Relaxed structures from a DFT study of SiCl adsorbed on Si-terminated TaSi2(10-12)

They can include metastable forms and reference structures, such as a clean host or a free molecule. Learned potentials proposed many of the starting structures, and made any amorphous part.

A slab (ClSi61Ta27), relaxed in rev-vdW-DF2 with the first 45 atoms held:
89
Lattice="14.3049 0 0 -4.6427 10.6756 0 0 0 25" pbc="T T F"
Si 10.787 1.638 6
Si 6.519 2.264 6.038
Si -0.298 5.197 6
Si 9.74 5.822 6.038
Si 2.923 8.755 6
Si -1.344 9.381 6.038
Si 13.721 0.529 6.488
Si 2.636 4.087 6.488
Si 5.857 7.646 6.488
Ta 8.317 0.564 6.88
Si 4.068 1.101 6.86
Ta 11.538 4.123 6.88
Si 7.289 4.66 6.86
Ta 0.454 7.681 6.88
Si 10.509 8.218 6.86
Ta 0.257 3.004 7.31
Ta 3.478 6.563 7.31
Ta 6.698 10.121 7.31
Ta 1.67 0.107 7.74
Ta 4.891 3.665 7.74
Ta 8.112 7.224 7.74
Si 9.069 3.049 7.759
Si -2.015 6.607 7.759
Si 1.205 10.166 7.759
Si 12.182 1.921 8.132
Si 1.098 5.48 8.132
Si 4.319 9.038 8.132
Si 6.761 2.045 8.581
Si 2.493 2.671 8.62
Si 9.981 5.604 8.581
Si 5.714 6.229 8.62
Si -1.103 9.162 8.581
Si 8.935 9.788 8.62
Si 9.695 0.936 9.069
Si -1.389 4.494 9.069
Si 1.831 8.053 9.069
Si 0.042 1.508 9.442
Si 3.263 5.067 9.442
Si 6.483 8.625 9.442
Ta 4.291 0.971 9.461
Ta 7.512 4.53 9.461
Ta 10.733 8.088 9.461
Ta 10.536 3.411 9.891
Ta -0.548 6.97 9.891
Ta 2.672 10.528 9.891
Ta 11.949 0.508 10.301
Si 5.042 3.446 10.315
Ta 0.854 4.069 10.292
Si 8.285 7.015 10.31
Ta 4.096 7.629 10.343
Si -2.82 10.56 10.307
Si 8.192 2.32 10.688
Si 11.401 5.882 10.698
Si 0.317 9.445 10.697
Si 2.704 2.461 11.24
Si 12.775 3.076 11.169
Si 5.983 6.034 11.179
Si 1.694 6.641 11.17
Si 4.896 10.206 11.186
Si 9.155 9.58 11.261
Si 5.642 1.367 11.72
Si 8.875 4.894 11.721
Si -2.215 8.48 11.71
Ta 0.287 1.41 12.027
Ta 3.53 4.968 12.047
Ta 6.736 8.568 12.004
Si 10.403 1.935 12.208
Si -0.676 5.484 12.203
Si 2.506 9.06 12.207
Ta 3.311 0.227 12.374
Ta 6.52 3.8 12.391
Ta 9.774 7.344 12.399
Ta 7.906 0.921 12.834
Ta 11.126 4.475 12.842
Ta 0.047 8.028 12.836
Si 12.197 0.287 12.945
Si 1.155 3.826 12.934
Si 4.362 7.5 12.99
Si 7.427 6.306 13.221
Si 4.098 2.61 13.263
Si -3.719 9.779 13.25
Si 12.766 2.654 13.573
Si 8.864 3.299 13.622
Si 1.698 6.223 13.581
Si -2.212 6.867 13.609
Si 4.939 9.827 13.62
Si 0.995 10.432 13.623
Si 5.305 5.516 14.016
Cl 4.844 5.358 16.04

A slab (ClSi61Ta27), relaxed in rev-vdW-DF2 with the first 45 atoms held:
89
Lattice="14.3049 0 0 -4.6427 10.6756 0 0 0 25" pbc="T T F"
Si 10.787 1.638 6
Si 6.519 2.264 6.038
Si -0.298 5.197 6
Si 9.74 5.822 6.038
Si 2.923 8.755 6
Si -1.344 9.381 6.038
Si 13.721 0.529 6.488
Si 2.636 4.087 6.488
Si 5.857 7.646 6.488
Ta 8.317 0.564 6.88
Si 4.068 1.101 6.86
Ta 11.538 4.123 6.88
Si 7.289 4.66 6.86
Ta 0.454 7.681 6.88
Si 10.509 8.218 6.86
Ta 0.257 3.004 7.31
Ta 3.478 6.563 7.31
Ta 6.698 10.121 7.31
Ta 1.67 0.107 7.74
Ta 4.891 3.665 7.74
Ta 8.112 7.224 7.74
Si 9.069 3.049 7.759
Si -2.015 6.607 7.759
Si 1.205 10.166 7.759
Si 12.182 1.921 8.132
Si 1.098 5.48 8.132
Si 4.319 9.038 8.132
Si 6.761 2.045 8.581
Si 2.493 2.671 8.62
Si 9.981 5.604 8.581
Si 5.714 6.229 8.62
Si -1.103 9.162 8.581
Si 8.935 9.788 8.62
Si 9.695 0.936 9.069
Si -1.389 4.494 9.069
Si 1.831 8.053 9.069
Si 0.042 1.508 9.442
Si 3.263 5.067 9.442
Si 6.483 8.625 9.442
Ta 4.291 0.971 9.461
Ta 7.512 4.53 9.461
Ta 10.733 8.088 9.461
Ta 10.536 3.411 9.891
Ta -0.548 6.97 9.891
Ta 2.672 10.528 9.891
Ta 11.948 0.506 10.295
Si 5.039 3.441 10.311
Ta 0.865 4.075 10.303
Si 8.264 7.009 10.313
Ta 4.079 7.641 10.298
Si -2.812 10.558 10.311
Si 8.176 2.316 10.697
Si 11.399 5.885 10.703
Si 0.31 9.446 10.696
Si 12.791 3.055 11.149
Si 5.903 6.015 11.226
Si 1.692 6.638 11.165
Si 4.909 10.191 11.171
Si 2.702 2.458 11.257
Si 9.143 9.58 11.255
Si 8.883 4.907 11.637
Si 5.649 1.367 11.719
Si -2.22 8.469 11.721
Ta 0.291 1.399 12.032
Ta 3.507 4.97 12.023
Ta 6.725 8.525 12.016
Si 10.432 1.913 12.217
Si -0.682 5.472 12.189
Si 2.528 9.043 12.208
Ta 3.327 0.228 12.388
Ta 6.539 3.809 12.381
Ta 9.757 7.337 12.415
Ta 7.911 0.905 12.845
Ta 11.145 4.469 12.837
Ta 0.052 8.034 12.836
Si 12.226 0.243 12.948
Si 1.129 3.842 12.943
Si 4.319 7.388 12.945
Si 4.139 2.672 13.245
Si 7.402 6.294 13.24
Si -3.706 9.784 13.24
Si 12.801 2.66 13.561
Si 8.824 3.288 13.559
Si 1.699 6.224 13.574
Si -2.17 6.863 13.649
Si 4.895 9.752 13.582
Si 1.008 10.435 13.628
Si 9.41 5.609 14.463
Cl 9.504 5.896 16.517

A slab (ClSi61Ta27), relaxed in rev-vdW-DF2 with the first 45 atoms held:
89
Lattice="14.3049 0 0 -4.6427 10.6756 0 0 0 25" pbc="T T F"
Si 10.787 1.638 6
Si 6.519 2.264 6.038
Si -0.298 5.197 6
Si 9.74 5.822 6.038
Si 2.923 8.755 6
Si -1.344 9.381 6.038
Si 13.721 0.529 6.488
Si 2.636 4.087 6.488
Si 5.857 7.646 6.488
Ta 8.317 0.564 6.88
Si 4.068 1.101 6.86
Ta 11.538 4.123 6.88
Si 7.289 4.66 6.86
Ta 0.454 7.681 6.88
Si 10.509 8.218 6.86
Ta 0.257 3.004 7.31
Ta 3.478 6.563 7.31
Ta 6.698 10.121 7.31
Ta 1.67 0.107 7.74
Ta 4.891 3.665 7.74
Ta 8.112 7.224 7.74
Si 9.069 3.049 7.759
Si -2.015 6.607 7.759
Si 1.205 10.166 7.759
Si 12.182 1.921 8.132
Si 1.098 5.48 8.132
Si 4.319 9.038 8.132
Si 6.761 2.045 8.581
Si 2.493 2.671 8.62
Si 9.981 5.604 8.581
Si 5.714 6.229 8.62
Si -1.103 9.162 8.581
Si 8.935 9.788 8.62
Si 9.695 0.936 9.069
Si -1.389 4.494 9.069
Si 1.831 8.053 9.069
Si 0.042 1.508 9.442
Si 3.263 5.067 9.442
Si 6.483 8.625 9.442
Ta 4.291 0.971 9.461
Ta 7.512 4.53 9.461
Ta 10.733 8.088 9.461
Ta 10.536 3.411 9.891
Ta -0.548 6.97 9.891
Ta 2.672 10.528 9.891
Ta 11.95 0.517 10.303
Si 5.043 3.45 10.313
Ta 0.858 4.082 10.298
Si 8.272 6.999 10.311
Ta 4.085 7.623 10.295
Si -2.824 10.557 10.31
Si 8.178 2.327 10.703
Si 11.394 5.888 10.696
Si 0.312 9.433 10.697
Si 4.928 10.172 11.149
Si 2.683 2.457 11.225
Si 12.776 3.079 11.166
Si 1.688 6.632 11.171
Si 5.923 6.022 11.255
Si 9.144 9.575 11.257
Si 5.662 1.349 11.637
Si 8.865 4.91 11.721
Si -2.214 8.484 11.719
Ta 0.287 1.411 12.023
Ta 3.505 4.967 12.016
Ta 6.733 8.516 12.032
Si 10.402 1.913 12.189
Si -0.692 5.483 12.207
Si 2.569 9.029 12.216
Ta 3.318 0.251 12.382
Ta 6.536 3.778 12.415
Ta 9.768 7.345 12.388
Ta 7.924 0.909 12.837
Ta 11.137 4.474 12.835
Ta 0.048 8.021 12.845
Si 12.214 0.282 12.943
Si 1.098 3.829 12.945
Si 4.364 7.359 12.948
Si 4.18 2.736 13.239
Si 7.377 6.225 13.241
Si -3.725 9.789 13.246
Si 12.782 2.664 13.574
Si 8.913 3.304 13.649
Si 1.674 6.192 13.582
Si -2.213 6.876 13.627
Si 4.936 9.774 13.561
Si 0.96 10.403 13.558
Si 6.186 2.047 14.462
Cl 6.264 2.328 16.518
